Relaxed crystal structures

Ti2SeS3 (P3m1), relaxed in r2SCAN+rVV10:
{"group": "P3m1", "cell": {"a": 3.442, "c": 11.683}, "sites": [["Ti", "1a", 0, 0, 0], ["Ti", "1a", 0, 0, 0.5145], ["Se", "1b", "1/3", "2/3", 0.1372], ["S", "1c", "2/3", "1/3", 0.3952], ["S", "1b", "1/3", "2/3", 0.6339], ["S", "1c", "2/3", "1/3", 0.8847]]}

Ti2SeS3 (Pm), relaxed in r2SCAN+rVV10:
{"group": "Pm", "cell": {"a": 5.964, "b": 3.441, "c": 5.858, "beta": 89.92}, "sites": [["Ti", "1a", 0, 0, 0], ["Ti", "1b", 0.507, 0.5, -0.004], ["Se", "1a", 0.3364, 0, 0.2683], ["S", "1b", 0.8368, 0.5, 0.2393], ["S", "1a", 0.67, 0, 0.7618], ["S", "1b", 0.1715, 0.5, 0.7661]]}

Ti5Se3S7 (Cm), relaxed in r2SCAN+rVV10:
{"group": "Cm", "cell": {"a": 29.869, "b": 3.446, "c": 5.881, "beta": 89.86}, "sites": [["Ti", "2a", 0, 0, 0], ["Ti", "2a", 0.1993, 0, 0.0039], ["Ti", "2a", 0.3993, 0, 0.0048], ["Ti", "2a", 0.6009, 0, -0.0003], ["Ti", "2a", 0.8002, 0, -0.0043], ["Se", "2a", 0.0665, 0, 0.2695], ["Se", "2a", 0.2664, 0, 0.2694], ["S", "2a", 0.4659, 0, 0.234], ["S", "2a", 0.6667, 0, 0.2419], ["S", "2a", 0.8668, 0, 0.2363], ["Se", "2a", 0.9334, 0, 0.7327], ["S", "2a", 0.1334, 0, 0.766], ["S", "2a", 0.3327, 0, 0.7647], ["S", "2a", 0.5342, 0, 0.7682], ["S", "2a", 0.7332, 0, 0.7691]]}

Ti2SeS3 (Cm), relaxed in r2SCAN+rVV10:
{"group": "Cm", "cell": {"a": 17.895, "b": 3.441, "c": 11.715, "beta": 89.94}, "sites": [["Ti", "2a", 0, 0, 0], ["Ti", "2a", 0.3326, 0, 0.0021], ["Ti", "2a", 0.6678, 0, -0.003], ["Ti", "2a", -0.002, 0, 0.4939], ["Ti", "2a", 0.3337, 0, 0.496], ["Ti", "2a", 0.668, 0, 0.4946], ["Se", "2a", 0.1113, 0, 0.1337], ["S", "2a", 0.4434, 0, 0.1179], ["S", "2a", 0.7788, 0, 0.1184], ["Se", "2a", 0.8892, 0, 0.8652], ["S", "2a", 0.2217, 0, 0.8808], ["S", "2a", 0.5564, 0, 0.8824], ["Se", "2a", 0.1105, 0, 0.6298], ["S", "2a", 0.4438, 0, 0.6145], ["S", "2a", 0.7788, 0, 0.6149], ["S", "2a", 0.8885, 0, 0.3754], ["S", "2a", 0.2224, 0, 0.3774], ["S", "2a", 0.556, 0, 0.3786]]}
